Relaxed structures: Fm-3m Pt(100) on R-3c LaCuO3(01-12)

4 cells of Pt(100) on 1 of LaCuO3(01-12), with [01-1] along [01-1-1]; the film is strained by −1.7% and −3.0% in the plane and +3.5% along its normal. The learned potential PET-MAD placed the film on the substrate, for up to three pairs of terminations. DFT then relaxed up to 6 Å on each side of the interface, with the rest of the substrate held and the rest of the film rigid, and the same atoms of each slab alone.

The interface (6 Cu, 6 La, 18 O and 24 Pt atoms), relaxed in r2SCAN+rVV10:
54
Lattice="5.4009 0 0 0 5.4696 0 0 0 35.84" pbc="T T F"
O 5.374 0.293 6.789
O 2.654 2.454 6.8
La 2.492 0.121 7.221
La 5.2 2.618 7.222
O 1.125 3.992 8.696
O 3.828 4.218 8.686
Cu 2.584 2.756 8.892
Cu 5.283 5.449 8.893
O 1.34 1.268 9.048
O 4.042 1.467 9.04
O 2.618 2.992 10.836
O 5.307 5.214 10.84
La 5.282 2.738 10.942
La 2.583 5.464 10.941
O 3.835 1.217 12.628
O 1.136 1.522 12.621
Cu 2.638 2.747 12.78
Cu 5.338 5.464 12.781
O 4.152 3.94 12.968
O 1.452 4.272 12.96
O 5.351 0.224 14.689
O 2.636 2.523 14.689
La 2.702 0.023 14.764
La 0.006 2.727 14.769
O 1.334 4.115 16.588
O 4.031 4.116 16.585
Cu 5.385 0.014 16.653
O 1.338 1.373 16.709
O 4.042 1.389 16.705
Cu 2.684 2.743 16.653
Pt 1.336 1.389 18.732
Pt 4.036 1.392 18.73
Pt 1.334 4.125 18.674
Pt 4.034 4.126 18.674
Pt 2.685 4.138 20.937
Pt 5.385 4.136 20.936
Pt 2.686 1.397 20.971
Pt 5.386 1.408 20.971
Pt 1.335 0.031 22.995
Pt 4.037 0.029 22.996
Pt 1.334 2.773 22.995
Pt 4.032 2.772 22.996
Pt 2.683 1.402 25.033
Pt 5.383 1.402 25.033
Pt 2.683 4.137 25.033
Pt 5.383 4.137 25.033
Pt 1.332 0.034 27.062
Pt 4.032 0.034 27.062
Pt 1.332 2.769 27.062
Pt 4.032 2.769 27.062
Pt 2.682 1.404 29.042
Pt 5.383 1.404 29.042
Pt 2.682 4.139 29.042
Pt 5.383 4.139 29.042

The slab of R-3c LaCuO3(01-12) alone (6 Cu, 6 La and 18 O atoms), relaxed in r2SCAN+rVV10:
30
Lattice="5.4009 0 0 0 5.4696 0 0 0 23.04" pbc="T T F"
O 5.374 0.293 6.565
O 2.654 2.454 6.576
La 2.492 0.121 6.997
La 5.2 2.618 6.998
O 1.125 3.992 8.472
O 3.828 4.218 8.463
Cu 2.584 2.756 8.668
Cu 5.283 5.449 8.669
O 1.34 1.268 8.825
O 4.042 1.467 8.816
O 2.618 2.992 10.612
O 5.307 5.214 10.616
La 5.282 2.738 10.718
La 2.583 5.464 10.717
O 3.87 1.269 12.325
O 1.172 1.466 12.32
Cu 2.622 2.746 12.532
Cu 5.322 5.458 12.532
O 4.102 3.969 12.624
O 1.402 4.233 12.617
O 5.327 0.135 14.373
O 2.619 2.597 14.376
La 2.642 0.007 14.663
La 5.343 2.726 14.663
O 1.281 4.095 16.211
O 3.981 4.109 16.209
O 1.304 1.351 16.279
O 4.008 1.383 16.277
Cu 5.34 0.003 16.47
Cu 2.64 2.729 16.459

The strained slab of Fm-3m Pt(100) alone (24 Pt atoms), relaxed in r2SCAN+rVV10:
24
Lattice="5.4009 0 0 0 5.4696 0 0 0 23.04" pbc="T T F"
Pt 1.318 0.199 6.492
Pt 4.019 0.198 6.492
Pt 1.318 2.934 6.492
Pt 4.018 2.933 6.492
Pt 2.669 1.565 8.475
Pt 5.369 1.565 8.475
Pt 2.669 4.3 8.475
Pt 5.369 4.299 8.475
Pt 1.319 0.195 10.493
Pt 4.02 0.194 10.493
Pt 1.319 2.929 10.493
Pt 4.02 2.929 10.493
Pt 2.671 1.559 12.529
Pt 5.371 1.559 12.529
Pt 2.671 4.294 12.529
Pt 5.371 4.294 12.529
Pt 1.319 0.191 14.559
Pt 4.02 0.191 14.559
Pt 1.319 2.926 14.559
Pt 4.02 2.926 14.559
Pt 2.67 1.561 16.539
Pt 5.37 1.561 16.539
Pt 2.67 4.295 16.539
Pt 5.37 4.295 16.539

The interface (6 Cu, 6 La, 18 O and 24 Pt atoms), relaxed in r2SCAN+rVV10:
54
Lattice="5.4009 0 0 0 5.4696 0 0 0 35.84" pbc="T T F"
Cu 5.242 0.001 6.7
Cu 2.541 2.731 6.7
O 1.177 1.38 6.877
O 3.877 1.351 6.876
O 1.2 4.107 6.975
O 3.898 4.094 6.977
La 2.533 0.004 8.54
La 5.233 2.731 8.54
O 5.265 0.153 8.776
O 2.563 2.576 8.779
O 1.056 3.941 10.514
O 3.757 4.265 10.515
Cu 2.566 2.741 10.617
Cu 5.268 5.462 10.617
O 1.347 1.241 10.839
O 4.045 1.493 10.836
La 5.332 2.75 12.442
La 2.633 5.452 12.442
O 2.571 2.943 12.519
O 5.271 5.261 12.52
O 3.929 1.349 14.537
O 1.229 1.38 14.538
Cu 2.595 2.742 14.527
Cu 5.295 5.456 14.527
O 1.256 4.111 14.711
O 3.957 4.086 14.71
La 2.596 0.029 16.209
La 5.296 2.7 16.208
O 5.297 0.095 16.803
O 2.596 2.626 16.803
Pt 2.596 2.713 18.841
Pt 5.293 5.461 18.84
Pt 5.296 2.725 19.185
Pt 2.594 5.448 19.185
Pt 3.949 1.347 21.073
Pt 1.249 1.355 21.074
Pt 1.241 4.09 21.07
Pt 3.942 4.082 21.07
Pt 2.596 2.717 23.124
Pt 5.296 2.718 23.073
Pt 2.596 5.45 23.073
Pt 5.296 5.452 23.124
Pt 1.246 1.348 25.136
Pt 3.946 1.348 25.136
Pt 1.246 4.083 25.136
Pt 3.946 4.083 25.136
Pt 2.595 2.715 27.165
Pt 5.296 2.715 27.165
Pt 2.595 5.45 27.165
Pt 5.296 5.45 27.165
Pt 1.245 1.35 29.145
Pt 3.946 1.35 29.145
Pt 1.245 4.085 29.145
Pt 3.946 4.085 29.145

The slab of R-3c LaCuO3(01-12) alone (6 Cu, 6 La and 18 O atoms), relaxed in r2SCAN+rVV10:
30
Lattice="5.4009 0 0 0 5.4696 0 0 0 23.04" pbc="T T F"
Cu 5.242 0.001 6.593
Cu 2.541 2.731 6.593
O 1.177 1.38 6.77
O 3.877 1.351 6.769
O 1.2 4.107 6.868
O 3.898 4.094 6.87
La 2.533 0.004 8.433
La 5.233 2.731 8.433
O 5.265 0.153 8.669
O 2.563 2.576 8.672
O 1.056 3.941 10.407
O 3.757 4.265 10.408
Cu 2.566 2.741 10.511
Cu 5.268 5.462 10.51
O 1.347 1.241 10.732
O 4.045 1.493 10.729
La 5.324 2.745 12.33
La 2.625 5.459 12.332
O 2.586 2.97 12.444
O 5.271 5.233 12.446
O 3.911 1.333 14.299
O 1.211 1.401 14.28
Cu 2.597 2.748 14.408
Cu 5.295 5.455 14.409
O 1.28 4.138 14.587
O 3.98 4.065 14.611
La 2.601 0.107 16.044
La 5.326 2.626 16.045
O 5.311 0.268 16.494
O 2.552 2.464 16.497
